Relaxed structures from a DFT study of N on O's site in amorphous Ga-Zn oxide (Ga:Zn = 1:2)

They can include metastable forms and reference structures, such as a clean host or a free molecule. Learned potentials proposed many of the starting structures, and made any amorphous part.

A periodic cell (Ga24NO83Zn48, charge +1), relaxed in r2SCAN:
156
Lattice="12.5606 0 0 0 12.5606 0 0 0 12.5606" pbc="T T T"
Zn 5.451 0.408 0.339
O 4.498 5.787 0.323
Zn 7.923 7.305 0.255
Zn 1.369 4.102 0.423
O 12.034 3.802 0.639
Ga 6.047 4.848 0.756
O 9.393 8.307 1.039
Ga 8.131 11.657 0.958
O 0.178 0.363 1.082
O 3.795 1.019 1.204
O 7.014 0.513 1.363
Zn 0.758 8.751 1.364
Zn 2.919 6.248 1.547
Ga 11.386 11.755 1.484
O 3.777 7.971 1.553
O 11.685 9.909 1.604
Zn 2.322 12.265 1.641
Zn 12.531 2.124 1.661
O 6.948 6.193 1.681
O 7.204 10.261 1.697
Ga 3.677 2.764 1.772
O 5.557 3.482 1.886
O 4.08 10.677 1.933
O 9.645 12.099 1.885
Zn 5.68 7.7 1.99
O 1.727 3.015 2.184
Zn 11.226 4.563 2.235
Zn 10.273 7.373 2.386
Ga 5.723 10.503 2.74
Zn 3.107 9.225 2.964
Zn 8.145 9.164 2.965
O 11.376 2.694 3.076
O 2.044 5.727 3.127
O 11.581 6.271 3.149
O 1.187 8.743 3.131
Zn 6.839 0.795 3.243
O 9.349 4.594 3.209
Zn 7.846 5.862 3.41
O 5.993 8.811 3.547
Zn 11.962 9.741 3.517
Zn 9.495 2.745 3.569
O 11.763 11.758 3.59
O 2.249 12.31 3.574
O 3.807 3.272 3.661
Ga 2.139 4.02 3.737
O 8.814 7.53 3.73
Ga 5.605 3.64 3.774
Zn 9.751 11.958 3.9
Zn 0.758 6.975 3.959
O 5.913 11.772 4.064
O 8.778 1.13 4.168
O 8.678 10.439 4.369
O 6.178 2.077 4.53
O 6.397 5.127 4.487
Zn 3.89 11.802 4.536
Ga 0.742 12.142 4.572
Zn 10.343 5.552 4.735
Zn 12.216 2.618 4.783
O 3.524 9.835 4.761
O 11.268 8.994 5.053
O 1.374 3.54 5.299
Zn 5.052 8.747 5.333
Zn 9.377 8.511 5.434
O 11.232 4.056 5.603
Zn 7.242 10.972 5.554
O 0.403 1.051 5.655
O 4.399 6.97 5.678
Zn 7.913 1.442 5.819
O 0.936 6.838 5.844
O 0.973 10.781 5.866
Ga 5.851 5.98 6.077
Zn 5.093 1.712 6.222
Zn 0.443 5.009 6.157
O 9.938 6.715 6.188
O 4.214 12.514 6.304
Zn 2.42 9.659 6.352
Ga 11.939 10.015 6.396
Zn 1.961 1.831 6.6
Zn 2.717 6.884 6.665
O 5.846 10.039 6.676
O 11.001 11.602 6.693
O 7.133 7.067 6.866
O 8.137 12.323 6.872
O 8.726 9.509 6.998
O 3.598 2.556 7.064
O 6.798 2.101 7.177
O 8.696 4.353 7.165
Zn 11.891 0.626 7.334
O 5.508 4.613 7.288
Zn 10.591 3.907 7.438
Zn 11.426 7.089 7.471
Ga 9.389 11.135 7.485
Ga 8.653 6.201 7.57
Ga 4.928 11.413 7.574
O 2.992 8.544 7.699
O 2.478 5.223 7.801
Zn 7.098 8.913 7.833
O 12.123 5.251 7.917
O 11.934 8.928 7.865
Ga 7.1 3.815 7.979
Ga 3.88 4.055 8.057
O 10.988 2.154 8.209
O 1.091 0.949 8.295
Zn 7.471 0.943 8.7
O 9.894 6.826 8.773
O 6.16 12.088 8.833
Ga 1.054 5.328 9.006
O 3.666 11.425 9.033
O 7.395 5.471 9.144
O 10.113 10.943 9.2
Zn 1.828 11.966 9.217
Zn 0.438 2.299 9.459
Zn 3.082 8.019 9.514
Ga 11.538 9.736 9.463
O 7.329 2.874 9.578
Zn 6.221 6.858 9.709
O 6.686 8.702 9.656
O 4.105 3.762 9.841
O 1.354 6.976 9.775
Ga 10.175 2.02 9.908
O 0.5 10.696 9.899
O 8.941 0.696 10.055
O 0.786 3.979 10.244
Ga 4.953 12.12 10.203
O 4.398 6.709 10.352
O 9.815 3.722 10.51
Zn 5.678 2.918 10.596
Ga 8.13 4.537 10.644
Ga 10.12 6.949 10.555
O 10.662 8.722 10.732
O 11.749 1.658 10.838
Ga 9.573 11.693 10.794
O 4.896 1.19 11.1
Zn 3.561 4.973 11.241
O 1.975 0.09 11.331
Zn 11.544 4.132 11.337
O 11.563 6.087 11.335
Zn 6.769 9.726 11.279
O 8.686 6.208 11.449
O 3.306 8.904 11.371
Zn 1.503 9.939 11.377
Ga 0.649 6.852 11.459
Zn 12.531 0.089 11.626
O 5.469 11.212 11.721
Zn 3.098 1.591 11.821
O 6.724 4.119 11.814
O 8.275 10.924 11.819
O 10.991 11.45 12
Ga 4.448 7.578 12.069
O 0.449 8.519 12.175
O 1.888 5.885 12.419
N 2.203 11.485 12.363
O 3.148 3.36 12.534
O 6.158 8.219 12.502
Zn 10.666 9.368 12.532
Zn 3.899 10.44 12.539

A periodic cell (Ga24NO83Zn48, charge +1), relaxed in HSE06:
156
Lattice="12.5606 0 0 0 12.5606 0 0 0 12.5606" pbc="T T T"
Zn 5.469 0.415 0.324
O 4.511 5.793 0.31
Zn 7.924 7.294 0.253
Zn 1.372 4.105 0.445
O 12.036 3.801 0.639
Ga 6.048 4.847 0.754
O 9.384 8.299 1.036
Ga 8.127 11.659 0.963
O 0.153 0.355 1.087
O 3.814 1.021 1.202
O 7.021 0.518 1.362
Zn 0.73 8.77 1.354
Zn 2.931 6.253 1.527
O 3.778 7.973 1.54
Ga 11.379 11.741 1.494
O 11.665 9.899 1.619
Zn 12.521 2.12 1.659
O 6.942 6.191 1.677
O 7.197 10.271 1.702
Zn 2.357 12.258 1.65
Ga 3.681 2.762 1.767
O 5.558 3.491 1.887
O 4.074 10.676 1.931
O 9.643 12.094 1.883
Zn 5.678 7.707 1.97
O 1.729 2.994 2.184
Zn 11.216 4.56 2.231
Zn 10.251 7.379 2.4
Ga 5.714 10.508 2.737
Zn 3.111 9.217 2.962
Zn 8.124 9.173 2.986
O 11.374 2.695 3.077
O 2.039 5.701 3.087
O 11.575 6.271 3.136
O 1.191 8.739 3.115
Zn 6.835 0.792 3.246
O 9.343 4.596 3.208
Zn 7.837 5.857 3.405
Zn 9.494 2.739 3.539
O 5.983 8.816 3.533
Zn 12.007 9.752 3.54
O 3.809 3.279 3.643
O 11.765 11.755 3.597
O 2.246 12.303 3.585
Ga 2.141 4.01 3.723
O 8.8 7.531 3.735
Ga 5.603 3.639 3.77
Zn 0.77 6.957 3.926
Zn 9.744 11.96 3.893
O 5.907 11.77 4.057
O 8.77 1.137 4.165
O 8.669 10.447 4.372
O 6.173 2.083 4.528
O 6.394 5.118 4.492
Zn 3.89 11.794 4.548
Ga 0.739 12.149 4.578
Zn 10.349 5.553 4.734
Zn 12.222 2.631 4.78
O 3.522 9.827 4.761
O 11.263 9.013 5.061
O 1.378 3.544 5.285
Zn 5.05 8.745 5.329
Zn 9.383 8.509 5.438
O 11.241 4.064 5.606
Zn 7.243 10.973 5.566
O 0.4 1.057 5.652
O 4.42 6.964 5.681
Zn 7.915 1.439 5.822
O 0.972 6.826 5.805
O 0.957 10.776 5.859
Ga 5.86 5.969 6.083
Zn 5.098 1.72 6.229
Zn 0.451 5.017 6.152
O 9.931 6.713 6.193
Zn 2.401 9.641 6.335
O 4.226 12.516 6.307
Ga 11.927 10.023 6.408
Zn 1.961 1.839 6.606
Zn 2.732 6.868 6.662
O 5.84 10.044 6.679
O 11.002 11.606 6.725
O 7.132 7.053 6.885
O 8.143 12.324 6.876
O 8.721 9.521 6.994
O 3.601 2.568 7.061
O 6.806 2.108 7.178
O 8.701 4.353 7.179
Zn 11.897 0.638 7.335
O 5.516 4.612 7.301
Zn 10.601 3.915 7.438
Zn 11.405 7.097 7.488
Ga 9.386 11.136 7.495
Ga 8.654 6.195 7.576
Ga 4.931 11.419 7.576
O 2.98 8.536 7.688
O 2.483 5.214 7.808
Zn 7.096 8.915 7.828
O 12.132 5.269 7.908
O 11.923 8.938 7.875
Ga 7.108 3.814 7.988
Ga 3.887 4.054 8.063
O 10.992 2.166 8.225
O 1.097 0.96 8.292
Zn 7.467 0.945 8.702
O 9.886 6.818 8.784
O 6.154 12.093 8.833
Ga 1.054 5.326 9.001
O 3.666 11.441 9.027
O 7.399 5.46 9.158
O 10.095 10.93 9.212
Zn 1.824 11.976 9.221
Zn 0.403 2.297 9.456
Zn 3.085 8.005 9.502
Ga 11.533 9.744 9.474
O 7.332 2.87 9.579
Zn 6.232 6.861 9.706
O 6.698 8.702 9.653
O 4.112 3.767 9.844
O 1.363 6.962 9.778
Ga 10.174 2.018 9.922
O 0.494 10.705 9.9
O 8.948 0.692 10.049
O 0.77 3.981 10.228
Ga 4.949 12.126 10.198
O 4.408 6.713 10.346
O 9.813 3.709 10.536
Zn 5.685 2.925 10.598
Ga 10.123 6.951 10.56
Ga 8.136 4.534 10.653
O 10.668 8.719 10.736
O 11.743 1.631 10.835
Ga 9.566 11.694 10.798
O 4.901 1.191 11.092
Zn 3.558 4.975 11.243
Zn 11.544 4.145 11.342
O 11.568 6.096 11.333
Zn 6.763 9.733 11.274
O 1.981 0.078 11.357
O 8.695 6.204 11.449
O 3.317 8.906 11.36
Zn 1.513 9.938 11.364
Ga 0.656 6.85 11.456
Zn 12.526 0.076 11.644
O 5.458 11.219 11.711
Zn 3.115 1.586 11.829
O 6.739 4.111 11.826
O 8.267 10.937 11.823
O 10.975 11.437 12.005
Ga 4.455 7.582 12.053
O 0.474 8.514 12.163
O 1.889 5.876 12.413
N 2.196 11.5 12.357
O 3.149 3.357 12.544
O 6.16 8.217 12.493
Zn 10.631 9.38 12.534
Zn 3.892 10.443 12.53

A periodic cell (Ga24NO83Zn48, net moment 1 μB), relaxed in r2SCAN:
156
Lattice="12.5606 0 0 0 12.5606 0 0 0 12.5606" pbc="T T T"
O 4.491 5.881 0.247
Zn 7.922 7.295 0.243
Zn 3.922 10.088 0.273
Zn 5.326 0.275 0.438
Zn 1.359 4.14 0.432
N 2.023 10.805 0.475
O 12.031 3.774 0.605
Ga 5.995 4.878 0.733
O 9.441 8.209 1.013
Ga 8.112 11.677 0.983
O 0.228 0.339 1.053
O 3.666 1.012 1.176
Zn 0.933 9.418 1.299
O 6.915 0.451 1.437
Zn 2.876 6.449 1.446
Ga 11.333 11.784 1.352
Zn 12.552 2.105 1.647
O 3.771 8.148 1.609
O 11.574 9.958 1.603
O 6.901 6.222 1.667
O 7.267 10.226 1.729
Ga 3.637 2.767 1.764
Zn 2.357 12.217 1.783
O 5.515 3.516 1.868
O 9.631 12.197 1.867
Zn 5.649 7.751 1.977
O 4.213 10.78 2.103
O 1.694 3.058 2.182
Zn 11.196 4.522 2.191
Zn 10.313 7.303 2.366
Ga 5.846 10.498 2.862
O 11.328 2.659 3.019
Zn 8.225 9.129 2.969
O 2.098 5.798 3.051
O 11.597 6.202 3.148
O 1.151 8.804 3.101
Zn 3.078 9.273 3.079
O 9.317 4.583 3.176
Zn 6.864 0.8 3.316
Zn 7.822 5.865 3.379
Zn 11.96 9.75 3.504
Zn 9.465 2.743 3.585
O 6.054 8.778 3.598
O 11.785 11.759 3.597
O 3.779 3.28 3.65
Ga 2.142 4.105 3.7
O 8.861 7.492 3.729
O 2.292 12.373 3.705
Ga 5.577 3.651 3.757
Zn 0.775 7.028 3.865
Zn 9.8 11.96 3.887
O 8.789 1.122 4.228
O 6.006 11.767 4.183
O 8.722 10.432 4.37
O 6.162 2.11 4.532
O 6.383 5.136 4.471
Zn 3.942 11.809 4.607
Ga 0.73 12.166 4.609
Zn 12.201 2.661 4.709
Zn 10.318 5.58 4.699
O 3.555 9.855 4.844
O 11.287 9 5.061
O 1.342 3.607 5.242
Zn 9.406 8.529 5.436
Zn 5.074 8.74 5.38
O 0.337 1.11 5.603
O 11.199 4.075 5.556
Zn 7.301 10.956 5.614
O 4.397 6.958 5.655
O 0.945 6.841 5.763
Zn 7.995 1.41 5.918
O 0.972 10.819 5.918
Zn 0.377 5.052 6.112
Ga 5.838 5.964 6.07
Zn 5.089 1.728 6.218
O 9.921 6.72 6.181
Zn 2.401 9.693 6.399
Ga 11.937 10.031 6.405
O 4.276 12.514 6.369
Zn 1.89 1.916 6.56
Zn 2.699 6.867 6.606
O 5.861 10.029 6.725
O 10.996 11.611 6.698
O 7.088 7.068 6.908
O 3.565 2.59 7.003
O 8.74 9.524 7.007
O 8.122 12.289 6.957
O 8.635 4.353 7.083
O 6.786 2.058 7.195
Zn 11.819 0.721 7.299
O 5.492 4.598 7.283
Zn 10.54 3.883 7.375
Ga 8.633 6.18 7.541
Zn 11.391 7.097 7.493
Ga 9.421 11.14 7.537
Ga 4.949 11.401 7.64
O 2.994 8.512 7.665
O 2.474 5.25 7.811
O 12.096 5.24 7.9
Zn 7.124 8.944 7.859
O 11.921 8.934 7.874
O 10.576 2.051 7.983
Ga 7.084 3.783 7.964
Ga 3.856 4.052 8.053
O 1.009 1.031 8.171
Zn 7.428 0.907 8.761
O 9.852 6.827 8.754
Ga 1.028 5.327 8.999
O 6.145 12.021 8.96
O 7.401 5.437 9.104
O 3.623 11.415 9.052
O 10.151 10.951 9.244
Zn 1.798 12.083 9.176
Zn 6.245 6.857 9.533
Zn 3.019 7.949 9.453
Ga 11.576 9.735 9.497
O 7.276 2.862 9.581
Zn 0.821 2.189 9.715
O 6.667 8.71 9.671
Ga 10.121 2.05 9.785
O 4.071 3.71 9.835
O 1.289 6.989 9.778
O 0.584 10.649 9.905
O 8.916 0.708 10.083
O 4.421 6.644 10.171
O 0.901 4.008 10.272
Ga 4.87 12.063 10.286
O 9.776 3.763 10.406
Ga 10.106 6.896 10.534
Zn 5.644 2.87 10.625
Ga 8.094 4.524 10.629
O 11.686 1.831 10.742
O 10.641 8.689 10.705
O 1.73 0.712 10.829
Ga 9.575 11.725 10.822
O 4.896 1.139 11.173
Zn 3.479 4.938 11.213
Zn 11.558 4.017 11.263
O 11.546 6.014 11.289
O 3.345 8.818 11.322
Zn 6.751 9.782 11.274
Zn 1.582 9.868 11.324
O 8.646 6.202 11.421
Ga 0.592 6.865 11.487
Zn 12.549 0.249 11.581
Zn 3.061 1.636 11.764
O 6.683 4.129 11.804
Ga 4.59 7.513 11.823
O 8.212 11.009 11.816
O 5.274 11.11 11.821
O 11.039 11.589 11.956
O 0.365 8.495 12.247
O 1.885 5.9 12.383
O 6.166 8.247 12.478
Zn 10.889 9.091 12.549
O 3.168 3.4 12.558

A periodic cell (Ga24NO83Zn48, net moment 1 μB), relaxed in HSE06:
156
Lattice="12.5606 0 0 0 12.5606 0 0 0 12.5606" pbc="T T T"
O 3.163 3.398 0.007
O 4.499 5.884 0.235
Zn 7.925 7.287 0.238
Zn 3.937 10.077 0.26
Zn 5.346 0.294 0.416
Zn 1.359 4.146 0.461
N 2.019 10.806 0.493
O 12.031 3.777 0.61
Ga 5.995 4.877 0.73
O 9.449 8.185 0.995
Ga 8.104 11.673 0.985
O 0.187 0.342 1.05
O 3.685 1.017 1.176
Zn 0.908 9.412 1.295
Ga 11.314 11.773 1.322
O 6.918 0.45 1.438
Zn 2.884 6.456 1.429
O 3.771 8.155 1.594
O 11.562 9.96 1.606
Zn 12.539 2.104 1.654
O 6.893 6.223 1.66
O 7.256 10.232 1.736
Ga 3.638 2.768 1.761
Zn 2.421 12.203 1.813
O 5.517 3.524 1.866
O 9.626 12.19 1.859
Zn 5.649 7.763 1.955
O 4.2 10.776 2.099
O 1.694 3.041 2.185
Zn 11.188 4.524 2.19
Zn 10.285 7.309 2.386
Ga 5.831 10.511 2.858
O 11.331 2.669 3.031
O 2.086 5.777 3.011
Zn 8.184 9.143 3.014
O 11.586 6.205 3.142
O 1.154 8.804 3.093
Zn 3.077 9.271 3.075
O 9.309 4.587 3.173
Zn 6.861 0.8 3.321
Zn 7.812 5.861 3.371
Zn 11.989 9.772 3.514
Zn 9.468 2.741 3.559
O 3.78 3.298 3.629
O 6.042 8.79 3.586
O 11.787 11.76 3.621
Ga 2.14 4.101 3.689
O 8.839 7.497 3.733
O 2.293 12.37 3.729
Ga 5.575 3.653 3.751
Zn 0.778 7.016 3.836
Zn 9.801 11.966 3.875
O 8.78 1.131 4.223
O 5.998 11.767 4.18
O 8.714 10.45 4.378
O 6.149 2.116 4.524
O 6.379 5.129 4.473
Zn 3.941 11.802 4.633
Ga 0.727 12.172 4.623
Zn 12.211 2.672 4.715
Zn 10.323 5.576 4.699
O 3.554 9.848 4.843
O 11.284 9.018 5.061
O 1.35 3.614 5.232
Zn 9.417 8.529 5.441
Zn 5.071 8.739 5.379
O 0.34 1.117 5.609
O 11.21 4.083 5.561
Zn 7.298 10.966 5.622
O 0.977 6.83 5.728
O 4.417 6.952 5.655
Zn 8.012 1.404 5.925
O 0.963 10.815 5.921
Zn 0.388 5.06 6.109
Ga 5.846 5.952 6.074
Zn 5.097 1.738 6.225
O 9.914 6.718 6.183
Zn 2.387 9.677 6.385
Ga 11.929 10.038 6.41
O 4.291 12.52 6.379
Zn 1.897 1.915 6.573
Zn 2.713 6.853 6.598
O 5.855 10.036 6.728
O 11.001 11.612 6.73
O 7.084 7.055 6.926
O 3.571 2.6 7.006
O 8.739 9.53 7.005
O 8.131 12.288 6.962
O 8.638 4.354 7.09
O 6.8 2.066 7.19
Zn 11.826 0.73 7.306
O 5.499 4.596 7.291
Zn 10.547 3.89 7.373
Ga 8.632 6.175 7.542
Zn 11.372 7.104 7.506
Ga 9.423 11.136 7.545
Ga 4.952 11.408 7.647
O 2.987 8.501 7.653
O 2.48 5.247 7.817
O 12.106 5.259 7.891
Zn 7.123 8.948 7.852
O 11.912 8.942 7.876
O 10.588 2.065 7.995
Ga 7.091 3.782 7.97
Ga 3.862 4.053 8.058
O 1.016 1.031 8.177
Zn 7.426 0.912 8.762
O 9.844 6.815 8.759
Ga 1.029 5.328 8.992
O 6.142 12.028 8.962
O 7.405 5.424 9.112
O 3.627 11.428 9.05
Zn 1.793 12.082 9.198
O 10.136 10.932 9.252
Zn 3.024 7.929 9.438
Zn 6.254 6.856 9.518
Ga 11.577 9.738 9.502
O 7.273 2.856 9.579
Zn 0.817 2.184 9.724
O 6.678 8.708 9.664
Ga 10.118 2.054 9.79
O 4.074 3.717 9.838
O 1.294 6.979 9.782
O 0.59 10.634 9.917
O 8.926 0.704 10.072
O 4.434 6.644 10.163
O 0.893 4.011 10.254
Ga 4.869 12.069 10.281
O 9.767 3.752 10.425
Ga 10.106 6.893 10.534
Zn 5.647 2.878 10.626
Ga 8.095 4.522 10.635
O 11.68 1.839 10.742
O 10.656 8.677 10.7
O 1.725 0.72 10.84
Ga 9.565 11.722 10.819
O 4.896 1.141 11.164
Zn 3.47 4.935 11.218
Zn 11.557 4.015 11.269
O 11.545 6.012 11.283
O 3.349 8.81 11.312
Zn 1.59 9.831 11.329
Zn 6.748 9.785 11.264
O 8.648 6.199 11.415
Ga 0.591 6.852 11.481
Zn 12.536 0.275 11.599
Zn 3.067 1.634 11.771
O 6.694 4.122 11.814
Ga 4.595 7.509 11.806
O 8.204 11.02 11.817
O 5.269 11.118 11.81
O 11.028 11.589 11.941
O 0.369 8.475 12.25
O 1.884 5.893 12.378
O 6.163 8.246 12.466
Zn 10.888 9.067 12.55

A periodic cell (Ga24NO83Zn48, charge -1), relaxed in r2SCAN:
156
Lattice="12.5606 0 0 0 12.5606 0 0 0 12.5606" pbc="T T T"
Zn 3.745 10.302 0.195
Zn 1.357 4.108 0.299
O 4.491 5.848 0.302
Zn 7.936 7.309 0.25
N 1.881 10.929 0.297
Zn 5.31 0.285 0.446
O 12.019 3.85 0.613
Ga 6.009 4.87 0.743
O 9.465 8.216 1.001
Ga 8.109 11.689 0.978
O 0.19 0.384 1.173
O 3.641 1.007 1.169
Zn 0.984 9.499 1.258
O 6.902 0.45 1.442
Ga 11.31 11.808 1.357
Zn 2.861 6.396 1.488
O 3.796 8.096 1.519
Zn 12.503 2.173 1.579
O 11.579 9.981 1.62
Ga 3.62 2.767 1.745
O 6.928 6.211 1.669
O 7.278 10.23 1.723
Zn 2.244 12.232 1.743
O 5.529 3.491 1.86
O 9.615 12.221 1.88
Zn 5.672 7.747 1.969
O 1.693 3.096 2.141
O 4.201 10.765 2.104
Zn 11.21 4.565 2.214
Zn 10.332 7.34 2.374
Ga 5.838 10.496 2.834
O 11.331 2.699 3.026
Zn 8.226 9.14 2.976
Zn 3.091 9.282 2.998
O 2.115 5.82 3.122
O 1.174 8.805 3.059
O 9.322 4.596 3.199
O 11.602 6.234 3.177
Zn 6.865 0.795 3.325
Zn 7.832 5.875 3.391
Zn 11.988 9.746 3.493
Zn 9.476 2.754 3.599
O 3.771 3.281 3.631
O 6.058 8.775 3.584
Ga 5.571 3.645 3.743
Ga 2.128 4.098 3.686
O 8.867 7.506 3.73
O 11.767 11.743 3.659
O 2.272 12.349 3.684
Zn 0.781 7.062 3.892
Zn 9.803 11.959 3.907
O 8.794 1.13 4.238
O 6.014 11.751 4.173
O 8.726 10.43 4.382
O 6.152 2.108 4.527
O 6.372 5.137 4.452
Zn 3.928 11.782 4.566
Ga 0.729 12.164 4.623
Zn 12.203 2.656 4.711
Zn 10.335 5.578 4.713
O 3.544 9.823 4.811
O 11.308 8.994 5.053
O 1.345 3.599 5.24
Zn 9.424 8.53 5.441
Zn 5.071 8.731 5.358
O 0.332 1.108 5.617
O 11.204 4.069 5.58
Zn 7.296 10.949 5.612
O 4.389 6.953 5.659
O 0.925 6.839 5.794
Zn 8.024 1.403 5.939
O 0.99 10.819 5.944
Zn 0.391 5.034 6.138
Ga 5.838 5.962 6.057
Zn 5.089 1.712 6.203
O 9.936 6.72 6.186
O 4.278 12.494 6.331
Zn 2.419 9.669 6.387
Ga 11.948 10.027 6.403
Zn 1.87 1.913 6.597
Zn 2.693 6.853 6.617
O 5.857 10.017 6.718
O 10.995 11.597 6.713
O 7.106 7.078 6.843
O 3.564 2.56 7.011
O 8.744 9.51 7.018
O 8.125 12.275 6.958
O 8.623 4.364 7.083
O 6.788 2.049 7.186
O 5.483 4.578 7.244
Zn 11.795 0.722 7.31
Zn 10.53 3.883 7.398
Ga 8.621 6.191 7.535
Zn 11.41 7.074 7.5
Ga 9.419 11.126 7.552
Ga 4.952 11.402 7.62
O 2.991 8.493 7.675
O 2.473 5.23 7.815
Ga 7.07 3.784 7.949
O 12.112 5.21 7.931
Zn 7.115 8.917 7.852
O 11.914 8.924 7.869
O 10.511 2.031 7.96
Ga 3.859 4.033 8.044
O 0.968 1.049 8.196
O 9.85 6.823 8.746
Zn 7.44 0.911 8.771
O 6.144 12.034 8.938
Ga 1.045 5.283 9.04
O 3.628 11.43 9.027
O 7.352 5.469 9.086
Zn 1.798 12.091 9.135
O 10.15 10.961 9.259
Zn 3.06 7.908 9.462
Ga 11.565 9.736 9.485
O 7.265 2.868 9.562
Zn 6.252 6.891 9.675
O 6.694 8.736 9.678
Zn 0.72 2.111 9.843
Ga 10.103 2.082 9.785
O 4.106 3.72 9.822
O 1.302 6.964 9.791
O 0.578 10.65 9.886
O 8.92 0.719 10.106
O 9.733 3.83 10.315
O 0.977 3.984 10.332
O 4.432 6.648 10.288
Ga 4.877 12.069 10.27
Ga 10.11 6.894 10.525
Zn 5.655 2.872 10.628
Ga 8.068 4.559 10.6
O 10.658 8.679 10.699
O 1.767 0.699 10.808
O 11.611 1.956 10.803
Ga 9.649 11.765 10.854
O 4.921 1.14 11.167
Zn 3.536 4.962 11.209
Zn 1.58 9.714 11.245
Zn 11.513 3.981 11.258
O 11.541 5.981 11.257
O 3.347 8.84 11.261
Zn 6.753 9.789 11.306
O 8.62 6.237 11.394
Ga 0.581 6.835 11.498
Zn 3.083 1.646 11.734
O 6.691 4.135 11.801
O 8.248 11.033 11.815
O 5.274 11.122 11.811
Zn 0.532 12.17 11.845
Ga 4.506 7.564 11.977
O 11.116 11.529 11.974
O 0.35 8.459 12.268
O 1.895 5.91 12.4
O 3.193 3.398 12.528
O 6.182 8.235 12.48
Zn 10.911 9.135 12.542

A periodic cell (Ga24NO83Zn48, charge -1), relaxed in HSE06:
156
Lattice="12.5606 0 0 0 12.5606 0 0 0 12.5606" pbc="T T T"
Zn 7.939 7.299 0.245
Zn 3.748 10.252 0.214
O 4.498 5.873 0.276
N 1.888 10.915 0.307
Zn 5.306 0.273 0.441
Zn 1.358 4.126 0.36
O 12.019 3.845 0.62
Ga 6 4.879 0.735
O 9.482 8.179 0.975
Ga 8.102 11.686 0.982
O 0.17 0.371 1.177
O 3.644 1.012 1.169
Zn 0.96 9.495 1.256
Ga 11.293 11.795 1.322
O 6.895 0.44 1.446
Zn 2.869 6.434 1.456
O 3.789 8.127 1.538
Zn 12.486 2.161 1.585
O 11.565 9.981 1.624
Ga 3.619 2.767 1.744
O 6.913 6.219 1.661
O 7.277 10.232 1.735
Zn 2.267 12.221 1.752
O 5.523 3.511 1.856
Zn 5.662 7.766 1.945
O 9.613 12.22 1.868
O 1.687 3.079 2.146
O 4.202 10.784 2.109
Zn 11.198 4.561 2.213
Zn 10.306 7.343 2.394
Ga 5.833 10.513 2.834
O 11.33 2.7 3.034
Zn 8.178 9.152 3.036
Zn 3.09 9.293 3.015
O 2.1 5.806 3.063
O 1.173 8.816 3.059
O 9.312 4.6 3.193
O 11.591 6.232 3.17
Zn 6.861 0.798 3.332
Zn 7.819 5.873 3.378
Zn 12.011 9.773 3.504
Zn 9.477 2.753 3.578
O 3.769 3.303 3.61
O 6.051 8.79 3.575
Ga 5.565 3.654 3.736
Ga 2.126 4.105 3.67
O 8.85 7.509 3.737
O 11.767 11.748 3.687
O 2.266 12.341 3.696
Zn 0.786 7.053 3.857
Zn 9.804 11.968 3.892
O 8.785 1.14 4.237
O 6.013 11.755 4.175
O 8.721 10.451 4.396
O 6.135 2.12 4.515
O 6.369 5.134 4.456
Zn 3.927 11.785 4.582
Ga 0.727 12.171 4.637
Zn 12.217 2.667 4.712
Zn 10.337 5.577 4.711
O 3.549 9.828 4.822
O 11.305 9.011 5.055
O 1.351 3.615 5.224
Zn 5.071 8.736 5.361
Zn 9.436 8.53 5.452
O 0.341 1.118 5.622
O 11.21 4.075 5.576
Zn 7.294 10.966 5.623
O 4.412 6.951 5.657
O 0.962 6.831 5.752
O 0.981 10.818 5.946
Zn 8.049 1.395 5.955
Zn 0.393 5.048 6.123
Ga 5.845 5.952 6.064
Zn 5.097 1.725 6.207
O 9.927 6.716 6.189
O 4.292 12.503 6.34
Zn 2.406 9.662 6.379
Ga 11.941 10.034 6.407
Zn 1.878 1.914 6.612
Zn 2.709 6.842 6.606
O 5.856 10.029 6.724
O 11.002 11.598 6.745
O 7.099 7.064 6.872
O 3.569 2.575 7.011
O 8.748 9.515 7.022
O 8.137 12.274 6.973
O 8.627 4.36 7.088
O 6.801 2.053 7.182
Zn 11.806 0.73 7.317
O 5.492 4.577 7.256
Zn 10.539 3.887 7.391
Ga 8.622 6.181 7.536
Zn 11.389 7.082 7.516
Ga 9.425 11.122 7.564
Ga 4.954 11.414 7.627
O 2.986 8.485 7.661
O 2.485 5.23 7.819
Zn 7.116 8.928 7.847
O 12.119 5.228 7.914
O 11.908 8.931 7.87
O 10.529 2.045 7.973
Ga 7.078 3.779 7.954
Ga 3.866 4.035 8.052
O 0.978 1.047 8.201
Zn 7.437 0.911 8.779
O 9.841 6.808 8.752
O 6.138 12.038 8.947
Ga 1.045 5.285 9.023
O 3.631 11.44 9.025
O 7.361 5.447 9.091
Zn 1.795 12.09 9.155
O 10.141 10.942 9.271
Zn 3.054 7.892 9.444
Ga 11.568 9.736 9.489
O 7.259 2.858 9.562
Zn 6.264 6.885 9.627
O 6.696 8.732 9.672
Zn 0.718 2.106 9.85
Ga 10.108 2.082 9.793
O 4.105 3.719 9.828
O 1.299 6.955 9.788
O 0.585 10.634 9.892
O 8.936 0.712 10.097
O 4.445 6.639 10.247
O 9.724 3.813 10.342
O 0.97 3.986 10.3
Ga 4.87 12.067 10.273
Ga 10.11 6.886 10.527
Zn 5.656 2.873 10.633
Ga 8.069 4.551 10.608
O 10.675 8.662 10.692
O 1.77 0.705 10.819
O 11.61 1.955 10.805
Ga 9.645 11.761 10.855
O 4.921 1.134 11.167
Zn 3.51 4.957 11.207
Zn 11.52 3.973 11.263
O 11.54 5.976 11.252
O 3.349 8.814 11.256
Zn 1.581 9.7 11.26
Zn 6.75 9.797 11.292
O 8.62 6.23 11.386
Ga 0.578 6.821 11.487
Zn 3.094 1.652 11.738
O 6.696 4.131 11.81
O 8.241 11.046 11.818
O 5.255 11.115 11.806
Ga 4.542 7.552 11.91
Zn 0.553 12.167 11.866
O 11.115 11.529 11.961
O 0.354 8.435 12.273
O 1.894 5.902 12.386
O 3.187 3.403 12.542
O 6.184 8.237 12.466
Zn 10.919 9.099 12.544
